Relaxed point defects in TaGeIr (F-43m)

Each is one defect in a periodic cell, named by the atoms that it adds and removes. Nearby atoms may have rearranged, and its site needn't be the most stable one. Unless it was free, the lattice is the bulk crystal's, which may come from another functional.

One Ta vacancy (Ge16Ir16Ta15, charge -1, atomic moments summing to 1.5 μB), loosely relaxed in r2SCAN:
47
Lattice="-5.9837 5.9837 -5.9837 5.9837 5.9837 -5.9837 -5.9837 -5.9837 -5.9837" pbc="T T T"
Ta -5.961 3.01 -14.975
Ir -4.469 4.473 -13.462
Ge -8.967 0.003 -11.964
Ta -5.968 0.002 -11.968
Ge -2.951 0.004 -11.962
Ta -8.993 2.967 -11.994
Ge -5.98 2.997 -11.964
Ta -2.97 2.964 -11.961
Ge -0.005 2.965 -11.962
Ge -2.992 5.983 -11.966
Ta -0.003 5.979 -11.968
Ge -0.001 8.986 -11.964
Ir -1.506 -1.504 -10.462
Ir -10.455 1.477 -10.482
Ir -4.496 1.518 -10.453
Ir -1.518 4.487 -10.454
Ir -4.471 7.494 -10.486
Ge -2.968 -2.966 -8.994
Ta -8.983 -0.024 -8.99
Ge -5.981 0.004 -8.968
Ta -2.983 0.014 -8.99
Ge -0.004 0.005 -8.995
Ta -6.018 3.017 -8.96
Ta -0.015 2.97 -8.997
Ge 2.962 2.964 -9
Ta -3 6.023 -8.967
Ge 0.002 5.984 -8.973
Ge -8.948 -3.016 -8.95
Ge -3.03 3.031 -8.941
Ir -4.478 -1.494 -7.488
Ir -7.494 1.495 -7.495
Ir -1.524 1.525 -7.48
Ir -4.513 4.545 -7.456
Ir 1.488 4.478 -7.494
Ir -1.48 7.49 -7.493
Ge -2.996 0.004 -5.984
Ta -0.003 0.002 -6.001
Ta -3.013 3.023 -5.957
Ge 0.001 2.994 -5.984
Ta 3.01 3.017 -6.004
Ir -1.515 -1.514 -4.501
Ir -4.473 1.493 -4.481
Ir -1.481 4.476 -4.477
Ta -2.983 -0.026 -2.986
Ge -0.002 0.002 -3.017
Ta 0.029 2.974 -2.981
Ir -1.488 1.475 -1.517

One Ta vacancy (Ge16Ir16Ta15, charge -3, atomic moments summing to 1.5 μB), relaxed in r2SCAN:
47
Lattice="-5.9837 5.9837 -5.9837 5.9837 5.9837 -5.9837 -5.9837 -5.9837 -5.9837" pbc="T T T"
Ge -2.987 2.988 -14.953
Ir -4.483 4.486 -13.47
Ge -9.041 0.006 -11.96
Ta -5.985 0.002 -11.966
Ge -2.93 -0.001 -11.962
Ge 0.003 2.915 -11.96
Ta -8.974 2.987 -11.979
Ge -5.981 2.997 -11.968
Ta -2.987 2.981 -11.965
Ge -2.992 5.983 -11.968
Ge -0.002 9.048 -11.961
Ir -4.498 1.505 -10.467
Ir -1.502 4.49 -10.469
Ir -4.487 7.479 -10.48
Ir -10.379 1.564 -10.422
Ge 0.001 0.004 -9.088
Ge -2.999 -2.995 -8.971
Ta -8.98 0.001 -8.991
Ge -5.983 0.002 -8.97
Ta -2.986 0.001 -8.992
Ta -5.996 3.01 -8.959
Ge -2.996 3 -8.969
Ta 0.004 2.974 -8.998
Ta -2.996 5.997 -8.966
Ge 0 5.986 -8.975
Ta 2.995 5.97 -8.967
Ta -0.001 8.996 -8.998
Ir -4.488 -1.492 -7.482
Ir -7.476 1.492 -7.481
Ir -1.501 1.5 -7.486
Ir -4.45 4.472 -7.507
Ir 1.482 4.491 -7.481
Ir -1.483 7.479 -7.483
Ir 4.445 7.496 -7.51
Ta -5.983 -0.002 -5.983
Ge -2.991 0.005 -5.985
Ta 0.001 0.002 -6.006
Ta -2.996 3.005 -5.981
Ge -0.002 2.991 -5.984
Ta 2.99 2.998 -5.999
Ir -1.493 -1.492 -4.497
Ir -4.481 1.495 -4.486
Ir -1.485 4.481 -4.485
Ir 4.405 4.428 -4.45
Ge -2.98 -2.981 -2.984
Ta 0.011 2.975 -2.975
Ge 0.001 0.003 -2.946

One Ta vacancy (Ge16Ir16Ta15, charge -2, atomic moments summing to 0.7 μB), loosely relaxed in r2SCAN:
47
Lattice="-5.9837 5.9837 -5.9837 5.9837 5.9837 -5.9837 -5.9837 -5.9837 -5.9837" pbc="T T T"
Ge -2.981 2.979 -14.944
Ir -4.479 4.487 -13.469
Ge -8.946 0.002 -11.964
Ta -5.955 0.001 -11.966
Ge -2.925 -0.003 -11.962
Ta -8.973 2.983 -12.002
Ge -5.977 2.999 -11.963
Ta -2.99 2.981 -11.962
Ge -0.009 2.959 -11.962
Ge -2.994 5.985 -11.969
Ta -0.005 5.992 -11.967
Ge -0.01 9.039 -11.961
Ir -10.425 1.485 -10.505
Ir -4.497 1.516 -10.457
Ir -1.511 4.49 -10.458
Ir -4.488 7.475 -10.481
Ge -0.013 -0.003 -9.052
Ge -2.997 -2.991 -8.974
Ta -8.98 -0.02 -8.994
Ge -5.98 0.009 -8.967
Ta -2.993 0.003 -8.989
Ge -8.994 2.97 -9
Ge -3.01 3.017 -8.952
Ta -0.004 2.959 -9.011
Ta -2.989 6.019 -8.966
Ge 0.005 5.984 -8.977
Ta 2.994 5.972 -8.966
Ta 0.002 9.001 -9.004
Ta -5.993 3.028 -8.941
Ir -4.488 -1.49 -7.477
Ir -7.49 1.499 -7.496
Ir -1.509 1.512 -7.485
Ir -4.452 4.53 -7.459
Ir 1.485 4.476 -7.498
Ir -1.47 7.483 -7.484
Ir 4.459 7.493 -7.499
Ge -2.994 0.005 -5.982
Ta -0.005 -0.001 -6.003
Ta -2.994 3.009 -5.963
Ge 0.002 2.99 -5.987
Ta 2.988 3 -5.994
Ir -1.508 -1.509 -4.491
Ir -4.479 1.497 -4.488
Ir -1.475 4.478 -4.478
Ir 4.397 4.428 -4.439
Ge -0.006 0 -2.969
Ta 0.021 2.972 -2.973

One Ir vacancy (Ge16Ir15Ta16, charge -3), relaxed in r2SCAN:
47
Lattice="-5.9837 5.9837 -5.9837 5.9837 5.9837 -5.9837 -5.9837 -5.9837 -5.9837" pbc="T T T"
Ir -7.465 4.499 -16.45
Ta -5.987 2.995 -14.957
Ge -2.987 3.021 -14.95
Ge -5.906 6.049 -15.023
Ir -4.505 4.491 -13.467
Ir -1.513 7.493 -13.479
Ge -6.011 2.994 -11.969
Ta -2.984 2.992 -11.974
Ta -5.99 5.973 -11.97
Ge -2.988 5.979 -11.992
Ge -9.048 0.061 -11.907
Ta -9.158 2.807 -11.791
Ir -4.488 1.495 -10.475
Ir -1.484 4.479 -10.49
Ir -4.487 7.479 -10.471
Ta -9.163 0.188 -9.172
Ta 0.19 2.799 -9.174
Ta -5.988 -2.985 -8.979
Ge -6.013 0 -8.973
Ta -2.98 -0.001 -8.98
Ge 2.913 2.927 -9.042
Ta -5.997 2.99 -8.981
Ge -2.962 2.994 -8.973
Ta -2.986 5.974 -8.981
Ge -0.005 5.956 -8.968
Ge -2.985 -2.981 -8.948
Ge -5.991 5.975 -8.95
Ir -7.469 -4.48 -7.475
Ir -4.502 -1.495 -7.483
Ir -1.48 1.48 -7.494
Ir -4.476 4.485 -7.485
Ir 1.515 4.483 -7.486
Ir -1.506 7.469 -7.477
Ta -5.99 0.002 -5.997
Ge -2.987 -0.023 -5.989
Ge -5.989 3.016 -5.991
Ta -2.986 2.989 -5.997
Ge -0.004 2.998 -6.01
Ta 2.997 3 -5.988
Ta -0.007 5.981 -5.991
Ge 3.017 5.983 -5.985
Ge -5.911 -3.051 -5.922
Ta -5.804 -5.804 -5.81
Ir -1.512 -1.509 -4.48
Ir -4.488 1.497 -4.492
Ir -1.506 4.494 -4.503
Ta -2.989 -0.003 -2.99

One Ir vacancy (Ge16Ir15Ta16, charge -2, atomic moments summing to 0.7 μB), relaxed in r2SCAN:
47
Lattice="-5.9837 5.9837 -5.9837 5.9837 5.9837 -5.9837 -5.9837 -5.9837 -5.9837" pbc="T T T"
Ir -7.465 4.497 -16.453
Ta -3.186 6.147 -15.126
Ta -5.986 2.993 -14.956
Ge -8.967 2.996 -14.939
Ir -4.491 4.501 -13.48
Ir -1.513 7.489 -13.478
Ge -6.007 2.998 -11.973
Ta -2.985 2.991 -11.974
Ta -5.988 5.973 -11.971
Ge -2.986 5.983 -11.987
Ge -0.008 8.993 -11.97
Ge -9.029 0.058 -11.91
Ge 0.055 2.935 -11.909
Ta -11.781 0.153 -11.82
Ir -4.488 1.496 -10.475
Ir -1.484 4.48 -10.486
Ta 0.197 2.824 -9.146
Ge -8.968 -2.969 -8.972
Ta -5.986 -2.984 -8.98
Ge -6.009 -0.005 -8.97
Ta -2.983 -0.001 -8.981
Ge 0.057 0.06 -9.035
Ge -9.034 2.932 -9.036
Ta -5.994 2.991 -8.981
Ge -2.966 2.998 -8.97
Ta -2.989 5.974 -8.981
Ge -0.007 5.962 -8.973
Ir -7.467 -4.482 -7.475
Ir -4.488 -1.507 -7.472
Ir -1.48 1.484 -7.493
Ir -4.489 4.497 -7.473
Ir 1.5 4.472 -7.498
Ir -1.507 7.471 -7.476
Ta -5.987 0.001 -5.998
Ge -2.985 -0.016 -5.985
Ta -2.989 2.989 -5.998
Ge -0.006 2.994 -6.005
Ta 2.995 3 -5.988
Ta -0.007 5.982 -5.99
Ge 3.013 5.978 -5.989
Ta -3.181 -3.149 -5.833
Ir -1.512 -1.507 -4.484
Ir -4.488 1.496 -4.491
Ir 1.496 1.495 -4.49
Ir -1.507 4.494 -4.502
Ta -2.989 -0.003 -2.989
Ge -0.008 -0.002 -2.973

One interstitial Ta atom (Ge16Ir16Ta17, charge +1), relaxed in r2SCAN:
49
Lattice="-5.9837 5.9837 -5.9837 5.9837 5.9837 -5.9837 -5.9837 -5.9837 -5.9837" pbc="T T T"
Ge -5.943 5.942 -14.924
Ir -4.525 4.522 -13.483
Ta -5.978 0.004 -11.966
Ta -8.978 2.983 -11.969
Ge -6.009 2.991 -11.965
Ta -3.068 3.063 -12.035
Ge -2.995 6.011 -11.962
Ta -0.007 5.983 -11.963
Ta -2.985 8.975 -11.967
Ir -10.455 1.47 -10.498
Ir -4.503 1.505 -10.485
Ta -1.5 1.499 -10.456
Ir -1.505 4.499 -10.484
Ir -4.484 7.482 -10.47
Ir 1.497 7.476 -10.468
Ir -1.477 10.457 -10.493
Ge -2.989 -2.989 -8.976
Ta -8.967 0.003 -8.987
Ge -5.986 0.002 -8.979
Ta -6.001 2.978 -8.991
Ge -5.981 5.981 -8.997
Ta -2.974 5.999 -8.99
Ge 0.003 5.985 -8.974
Ta -0.006 8.967 -8.983
Ta -3.059 -0.07 -8.917
Ge -3.036 3.034 -8.936
Ta 0.066 3.056 -8.919
Ir -7.482 1.493 -7.49
Ir -1.496 1.493 -7.471
Ir -4.457 4.46 -7.495
Ir -1.493 7.478 -7.49
Ir -4.534 -1.531 -7.442
Ir 1.544 4.523 -7.444
Ta -5.902 5.904 -6.055
Ge -5.95 -2.958 -6.018
Ge -2.997 -0.003 -5.968
Ta -0.016 0.015 -5.969
Ge -5.978 2.955 -5.981
Ta -2.969 2.97 -5.96
Ge 0.009 2.995 -5.972
Ge 2.962 5.944 -6.019
Ge -2.951 5.98 -5.983
Ir -1.504 -1.5 -4.489
Ir -1.488 4.482 -4.487
Ge -2.998 -2.999 -2.999
Ta -2.988 0 -2.993
Ge -2.989 2.991 -2.993
Ta 0 2.987 -2.993
Ir -1.486 1.484 -1.5

One interstitial Ta atom (Ge16Ir16Ta17, charge +3), relaxed in r2SCAN:
49
Lattice="-5.9837 5.9837 -5.9837 5.9837 5.9837 -5.9837 -5.9837 -5.9837 -5.9837" pbc="T T T"
Ge -5.935 5.929 -14.909
Ir -4.507 4.507 -13.484
Ta -3.073 3.07 -12.063
Ta -5.976 0.007 -11.963
Ta -8.969 2.975 -11.959
Ge -6.016 2.995 -11.972
Ge -2.999 6.022 -11.971
Ta -0.015 5.992 -11.953
Ta -2.981 8.972 -11.959
Ir -10.478 1.468 -10.498
Ir -4.473 1.51 -10.487
Ir -1.517 4.474 -10.493
Ir 1.499 7.476 -10.467
Ir -1.482 10.481 -10.484
Ta -1.481 1.501 -10.447
Ta -8.953 0.013 -8.998
Ge -5.988 0 -8.975
Ta -6.003 2.976 -8.994
Ge 2.988 2.988 -8.976
Ta -2.972 6.004 -8.998
Ge 0.002 5.979 -8.972
Ta 2.996 5.982 -8.97
Ge -2.991 8.969 -8.97
Ta -0.015 8.953 -8.994
Ta -3.068 -0.079 -8.891
Ge -3.04 3.04 -8.925
Ta 0.071 3.062 -8.895
Ir -7.479 1.495 -7.49
Ir -1.505 1.486 -7.48
Ir -4.466 4.468 -7.501
Ir -1.492 7.476 -7.49
Ir -4.516 -1.519 -7.437
Ir 1.537 4.515 -7.433
Ta -5.901 5.901 -6.078
Ge -5.95 -2.951 -6.037
Ge -2.997 -0.002 -5.951
Ta -0.024 0.019 -5.966
Ge -5.978 2.958 -5.983
Ta -2.967 2.969 -5.965
Ge 0.005 2.989 -5.969
Ge 2.966 5.944 -6.031
Ge -2.948 5.976 -5.991
Ir -1.501 -1.501 -4.487
Ir 1.494 1.497 -4.485
Ir -1.486 4.483 -4.489
Ge -0.002 0.002 -3.017
Ge -2.988 2.99 -3.014
Ta -0.004 2.987 -2.994
Ir -1.494 1.493 -1.497

One interstitial Ir atom (Ge16Ir17Ta16, charge +1, atomic moments summing to 1.9 μB), loosely relaxed in r2SCAN:
49
Lattice="-5.9837 5.9837 -5.9837 5.9837 5.9837 -5.9837 -5.9837 -5.9837 -5.9837" pbc="T T T"
Ge -2.994 2.992 -14.956
Ge -5.939 5.92 -14.896
Ir -4.499 4.489 -13.472
Ir -1.503 7.478 -13.46
Ta -5.999 0.004 -11.965
Ta -8.978 2.988 -11.969
Ge -6.006 2.998 -11.973
Ta -3.048 3.015 -11.998
Ge -2.995 5.979 -11.967
Ta -0.006 5.986 -11.965
Ta -2.987 8.976 -11.961
Ge -0.001 8.964 -11.967
Ir -10.445 1.495 -10.474
Ir -4.519 1.493 -10.475
Ir -1.497 4.481 -10.468
Ir -4.488 7.477 -10.476
Ir -1.342 1.477 -10.441
Ge -2.995 -2.99 -8.973
Ta -8.976 -0.001 -8.98
Ge -6.009 -0.008 -8.967
Ta -5.998 2.985 -8.984
Ge -3.028 3.011 -8.956
Ge 2.996 2.996 -8.969
Ta -2.987 5.98 -8.988
Ge 0.001 6 -8.973
Ta -0.005 8.97 -8.984
Ta -3.057 -0.032 -8.95
Ta 0.065 3.06 -8.913
Ir -4.508 -1.506 -7.476
Ir -1.501 1.503 -7.483
Ir -4.461 4.455 -7.517
Ir 1.52 4.519 -7.453
Ir -1.503 7.479 -7.487
Ir 4.485 7.47 -7.476
Ta -5.919 5.915 -6.059
Ge -5.942 -2.942 -6.035
Ge -2.995 -0.002 -5.985
Ta -0.003 0.002 -5.984
Ta -2.987 2.982 -5.99
Ge 0.002 2.994 -5.97
Ge -2.989 5.98 -5.986
Ge 2.957 5.96 -6.005
Ir -1.503 -1.492 -4.492
Ir -4.489 1.495 -4.492
Ir -1.503 4.481 -4.491
Ir 4.481 4.49 -4.5
Ta -2.987 0.009 -2.995
Ge -0.001 -0.001 -3.007
Ta -0.007 2.983 -3

One interstitial Ge atom (Ge17Ir16Ta16, charge -2), loosely relaxed in r2SCAN:
49
Lattice="-5.9837 5.9837 -5.9837 5.9837 5.9837 -5.9837 -5.9837 -5.9837 -5.9837" pbc="T T T"
Ir -7.432 4.511 -16.438
Ge -8.911 2.993 -14.956
Ge -5.954 5.969 -14.956
Ge -3.682 8.082 -14.077
Ir -4.439 4.434 -13.461
Ta -8.941 2.99 -12.09
Ge -8.95 0.002 -11.964
Ge -2.962 0.003 -11.963
Ge -5.965 3.004 -11.954
Ta -2.96 2.978 -11.952
Ta -5.882 6.007 -11.995
Ta -5.96 0.023 -11.946
Ge -2.936 5.954 -11.933
Ta -2.963 8.973 -11.857
Ir -10.52 1.395 -10.569
Ir -4.466 1.514 -10.454
Ir -1.482 4.487 -10.472
Ir -7.35 4.557 -10.542
Ir -4.44 7.474 -10.42
Ta -8.939 -0.125 -8.98
Ge -5.967 0.012 -8.962
Ta -2.962 0.017 -8.99
Ta -6.012 2.993 -8.976
Ge -2.99 2.992 -8.974
Ta -0.021 2.995 -8.975
Ge -5.965 5.976 -8.984
Ta -2.957 5.964 -8.962
Ge 0.039 5.999 -8.977
Ta 0.039 8.973 -8.978
Ir -7.433 -4.471 -7.461
Ir -4.442 -1.492 -7.532
Ir -1.483 1.497 -7.482
Ir -4.466 4.47 -7.498
Ir -1.443 7.452 -7.5
Ir -7.358 1.429 -7.414
Ir 1.452 4.585 -7.38
Ge -5.952 -2.992 -5.995
Ta -5.891 -0.022 -5.965
Ge -2.936 0.031 -6.01
Ge -5.967 2.981 -5.99
Ta -2.958 3.005 -6.004
Ge 0.037 2.987 -5.966
Ta -5.964 5.955 -6.013
Ir -4.443 1.546 -4.494
Ir -1.442 4.467 -4.518
Ge -3.654 -2.134 -3.863
Ta -2.965 0.106 -2.996
Ge -2.928 2.989 -2.993
Ta 0.039 2.991 -2.995

One interstitial Ge atom (Ge17Ir16Ta16, charge -1, atomic moments summing to 0.8 μB), loosely relaxed in r2SCAN:
49
Lattice="-5.9837 5.9837 -5.9837 5.9837 5.9837 -5.9837 -5.9837 -5.9837 -5.9837" pbc="T T T"
Ir -7.43 4.506 -16.443
Ge -5.954 5.969 -14.962
Ge -3.737 8.071 -14.083
Ir -4.441 4.438 -13.469
Ta -8.903 2.991 -12.098
Ge -8.943 0.002 -11.965
Ge -2.953 0.011 -11.955
Ge -5.952 3 -11.959
Ta -2.96 2.979 -11.955
Ta -5.893 6.002 -11.997
Ta -5.957 0.024 -11.946
Ge -2.944 5.95 -11.935
Ta -2.952 8.977 -11.867
Ir -10.452 1.438 -10.526
Ir -4.467 1.515 -10.454
Ir -7.374 4.539 -10.539
Ir -1.484 4.486 -10.475
Ir -4.441 7.471 -10.429
Ta -8.9 -0.133 -8.978
Ge -5.953 0.007 -8.967
Ta -2.961 0.014 -8.99
Ta -6.014 2.995 -8.973
Ge -3.002 2.996 -8.97
Ge -5.963 5.97 -8.984
Ta -2.96 5.965 -8.966
Ge 0.038 6.003 -8.978
Ge -2.933 8.974 -8.985
Ta 0.043 8.971 -8.985
Ta -0.047 3.027 -8.943
Ir -7.43 -4.474 -7.464
Ir -4.444 -1.501 -7.528
Ir -1.486 1.494 -7.482
Ir -4.471 4.481 -7.487
Ir -1.445 7.457 -7.506
Ir -7.38 1.431 -7.432
Ir 1.472 4.585 -7.379
Ge -5.951 -2.999 -5.993
Ta -5.901 -0.026 -5.97
Ge -2.944 0.029 -6.013
Ge -5.964 2.981 -5.996
Ta -2.962 3.003 -6.003
Ge 0.036 2.986 -5.962
Ta -5.944 5.978 -5.991
Ir -4.444 1.537 -4.497
Ir -1.444 4.462 -4.513
Ge -3.708 -2.137 -3.87
Ta -2.955 0.099 -2.992
Ge -2.933 2.978 -2.994
Ta 0.043 2.984 -2.997

Ta in place of one Ir atom (Ge16Ir15Ta17, charge +2, atomic moments summing to 1.5 μB), loosely relaxed in r2SCAN:
48
Lattice="-5.9837 5.9837 -5.9837 5.9837 5.9837 -5.9837 -5.9837 -5.9837 -5.9837" pbc="T T T"
Ir -4.49 4.472 -13.457
Ta -8.879 3.079 -12.052
Ge -8.937 -0.008 -11.951
Ge -5.968 2.979 -11.951
Ta -3.016 3.003 -11.979
Ge -3.009 6.004 -11.965
Ge -3.008 0.016 -11.949
Ge -0.019 2.986 -11.928
Ge 0.016 8.961 -11.949
Ta -10.458 1.473 -10.53
Ir -4.487 1.498 -10.47
Ir -7.449 4.511 -10.472
Ir -1.532 4.519 -10.481
Ge -5.978 0.014 -8.988
Ta -3.013 -0.012 -8.965
Ge 0.009 0.043 -8.999
Ge -9.003 2.961 -9.002
Ta -5.965 3.005 -8.965
Ge -2.991 2.979 -8.987
Ta -2.984 5.979 -8.986
Ge 0.018 5.982 -8.992
Ge -3.008 8.957 -8.985
Ta -0.008 8.972 -8.974
Ta -8.898 -0.074 -8.912
Ta -0.078 3.063 -8.905
Ir -4.487 -1.483 -7.498
Ir -7.453 1.501 -7.465
Ir -1.527 1.485 -7.458
Ir -4.49 4.47 -7.499
Ir 1.501 4.504 -7.467
Ir -1.461 7.48 -7.511
Ta 5.889 5.895 -6.066
Ta -5.992 0.006 -5.992
Ge -3.009 0.012 -5.962
Ta -0.007 -0.006 -5.987
Ta -2.983 2.979 -5.991
Ge 0.017 2.973 -5.986
Ta 2.998 2.998 -5.989
Ta 0.029 5.971 -5.995
Ir -4.489 1.493 -4.489
Ir 1.495 1.496 -4.497
Ir -1.456 4.45 -4.489
Ir 4.461 4.46 -4.49
Ta -2.984 0.001 -2.987
Ge 0.016 0.019 -3.002
Ge -3.008 2.985 -3.008
Ta -0.004 2.993 -2.995
Ir -1.523 1.495 -1.523

Ta in place of one Ir atom (Ge16Ir15Ta17, charge -1, atomic moments summing to 0.7 μB), loosely relaxed in r2SCAN:
48
Lattice="-5.9837 5.9837 -5.9837 5.9837 5.9837 -5.9837 -5.9837 -5.9837 -5.9837" pbc="T T T"
Ge -3.047 8.916 -15.012
Ta -2.971 5.948 -14.928
Ge -5.97 5.971 -14.946
Ir -1.489 7.487 -13.451
Ir -4.507 4.458 -13.441
Ge -3 0.013 -11.951
Ge -5.998 2.978 -11.954
Ta -2.999 2.995 -11.977
Ge -3.016 5.995 -11.978
Ta -0.017 5.99 -11.982
Ge 0.001 8.955 -11.952
Ge -9.027 0.049 -11.911
Ir -4.493 1.494 -10.475
Ta 1.373 1.512 -10.496
Ir -1.535 4.526 -10.483
Ir 1.487 7.476 -10.475
Ir -1.535 10.425 -10.465
Ge -6.005 0.012 -8.988
Ta -2.995 -0.009 -8.973
Ta -5.99 2.989 -8.979
Ge -2.999 2.976 -8.989
Ta -2.997 5.974 -8.974
Ge 0.004 5.997 -8.988
Ta 2.989 5.973 -8.971
Ta -0.018 8.964 -8.967
Ge 2.966 8.985 -8.987
Ta -0.091 3.098 -8.858
Ir -4.505 -1.465 -7.518
Ir -4.495 4.452 -7.513
Ir -1.486 7.465 -7.5
Ir -1.533 1.484 -7.442
Ir 1.49 4.516 -7.45
Ta -6.08 5.86 -6.096
Ge -5.988 -2.955 -6.015
Ta -2.95 -2.946 -6.035
Ge -3.016 -0.01 -5.969
Ta -0.017 -0.014 -5.982
Ta -2.999 2.991 -5.992
Ge 0.001 2.977 -5.963
Ta 2.987 2.994 -5.994
Ta -0.007 5.982 -5.986
Ir -1.485 -1.481 -4.48
Ir 1.487 1.492 -4.493
Ir -1.49 4.469 -4.502
Ge 0.004 0.013 -3.006
Ta -0.018 3.001 -3.007
Ge 2.967 2.976 -2.983
Ir -1.535 1.502 -1.54

Ta in place of one Ge atom (Ge15Ir16Ta17, charge -1, atomic moments summing to 1.5 μB), loosely relaxed in r2SCAN:
48
Lattice="-5.9837 5.9837 -5.9837 5.9837 5.9837 -5.9837 -5.9837 -5.9837 -5.9837" pbc="T T T"
Ir -4.49 4.486 -13.47
Ta -6.007 0.02 -11.953
Ge -3.006 0.003 -11.967
Ge -5.976 3.006 -11.974
Ta -2.993 2.991 -11.974
Ge -0.01 2.98 -11.975
Ta -5.96 6.005 -11.995
Ge -2.98 5.983 -11.966
Ir -4.482 1.495 -10.478
Ir 1.471 1.477 -10.495
Ir -7.456 4.507 -10.494
Ir -1.504 4.489 -10.478
Ta -8.976 -0.011 -8.982
Ge -5.977 -0.004 -8.966
Ta -2.994 -0.001 -8.981
Ge -0.011 -0.006 -8.99
Ta -5.963 2.99 -8.982
Ge -2.993 2.993 -8.976
Ta -0.023 2.992 -8.981
Ta -2.991 5.983 -8.981
Ge -0.008 5.99 -8.966
Ta -0.001 8.974 -8.981
Ir -4.49 -1.497 -7.486
Ir -7.456 1.478 -7.465
Ir -1.504 1.494 -7.483
Ir -4.481 4.489 -7.484
Ir 1.471 4.505 -7.466
Ir -1.495 7.48 -7.486
Ta -2.992 -2.992 -5.999
Ta -5.961 -0.021 -5.969
Ge -2.979 0.004 -5.987
Ge -5.977 2.982 -5.979
Ta -2.992 2.991 -5.99
Ge -0.008 3.003 -5.979
Ta 2.991 2.991 -5.977
Ge -3.007 5.982 -5.988
Ir -4.49 1.496 -4.493
Ir 1.494 1.496 -4.492
Ir -1.495 4.487 -4.492
Ir 4.488 4.487 -4.492
Ta -2.992 -2.991 -2.995
Ta -2.993 0.011 -2.998
Ge 0.009 0.008 -3.006
Ge -2.993 2.993 -2.993
Ta -0.001 2.992 -2.998
Ge 2.991 2.993 -2.993
Ir -1.496 1.497 -1.502
Ta -0.027 -0.023 -0.029

Ta in place of one Ge atom (Ge15Ir16Ta17, charge -3), loosely relaxed in r2SCAN:
48
Lattice="-5.9837 5.9837 -5.9837 5.9837 5.9837 -5.9837 -5.9837 -5.9837 -5.9837" pbc="T T T"
Ir -7.487 1.502 -13.464
Ir -4.482 4.492 -13.476
Ge -3.016 0.005 -11.964
Ge -5.971 3.013 -11.979
Ta -2.994 2.991 -11.974
Ge -0.015 2.972 -11.979
Ta -5.944 6.018 -12.007
Ge -2.97 5.979 -11.962
Ta -6.023 0.031 -11.942
Ir -7.487 -1.491 -10.47
Ir 1.424 1.436 -10.536
Ir -4.484 1.502 -10.471
Ir -1.503 4.48 -10.47
Ir -7.407 4.554 -10.541
Ta -8.973 0.049 -8.981
Ge -5.972 -0.009 -8.959
Ta -2.995 -0.001 -8.982
Ge -0.015 -0.011 -8.997
Ta -8.973 2.993 -8.978
Ta -6.016 2.987 -8.983
Ge -2.994 2.993 -8.977
Ta 0.027 2.996 -8.98
Ta -2.992 5.982 -8.981
Ge -0.013 5.996 -8.961
Ta -0.001 8.974 -8.981
Ir -4.482 -1.504 -7.481
Ir -1.502 1.503 -7.493
Ir -4.485 4.481 -7.492
Ir -7.405 1.43 -7.417
Ir 1.42 4.55 -7.421
Ta -5.946 -0.034 -5.956
Ge -2.968 0.009 -5.992
Ge -5.971 2.976 -5.972
Ta -2.993 2.992 -5.991
Ge -0.013 3.009 -5.973
Ta 2.99 2.99 -6.037
Ta 5.942 5.95 -6.022
Ge -3.019 5.978 -5.991
Ta -2.991 -2.991 -5.939
Ir -4.483 1.491 -4.486
Ir 1.501 1.502 -4.498
Ir 4.481 4.482 -4.499
Ta -2.995 -0.049 -3
Ge 0.013 0.014 -3.012
Ge -2.993 2.992 -2.993
Ta -0.001 2.992 -2.998
Ge 2.991 2.993 -2.995
Ir -1.503 1.491 -1.508

Ta in place of one Ge atom (Ge15Ir16Ta17, charge -2, atomic moments summing to 0.8 μB), loosely relaxed in r2SCAN:
48
Lattice="-5.9837 5.9837 -5.9837 5.9837 5.9837 -5.9837 -5.9837 -5.9837 -5.9837" pbc="T T T"
Ir -7.486 1.502 -13.462
Ir -4.483 4.493 -13.475
Ge -9.002 0.003 -11.966
Ge -5.971 3.009 -11.981
Ta -2.993 2.991 -11.981
Ge -0.015 2.976 -11.981
Ta -5.949 6.01 -11.999
Ge -2.969 5.988 -11.971
Ta -6.018 0.025 -11.949
Ir -7.485 -1.491 -10.471
Ir -4.476 1.493 -10.479
Ir 1.426 1.464 -10.505
Ir -7.411 4.52 -10.505
Ir -1.51 4.49 -10.48
Ta -8.974 0.031 -8.982
Ge -5.971 -0.012 -8.964
Ta -2.994 -0.008 -8.981
Ge -0.017 -0.013 -8.993
Ta -5.957 2.99 -8.981
Ge -2.993 2.993 -8.976
Ta -0.029 2.994 -8.98
Ta -2.991 5.99 -8.981
Ge -0.014 5.998 -8.965
Ta -0.001 8.974 -8.981
Ir -4.483 -1.504 -7.478
Ir -7.41 1.463 -7.453
Ir -1.51 1.492 -7.482
Ir -4.475 4.491 -7.482
Ir 1.424 4.521 -7.453
Ta -2.992 -2.993 -5.953
Ta -5.951 -0.026 -5.964
Ge -2.968 -0.001 -5.982
Ge -5.972 2.98 -5.972
Ta -2.992 2.992 -5.984
Ge -0.013 3.006 -5.972
Ta 2.99 2.991 -6.024
Ge 2.967 5.982 -5.988
Ta 5.946 5.956 -6.016
Ir -4.484 1.49 -4.488
Ir 1.5 1.501 -4.5
Ir 4.481 4.481 -4.5
Ta -2.993 -2.991 -2.994
Ta -2.996 -0.031 -2.999
Ge 0.014 0.016 -3.008
Ge -2.993 2.992 -2.993
Ta 0 2.992 -2.998
Ge 2.991 2.993 -2.994
Ir -1.502 1.49 -1.508
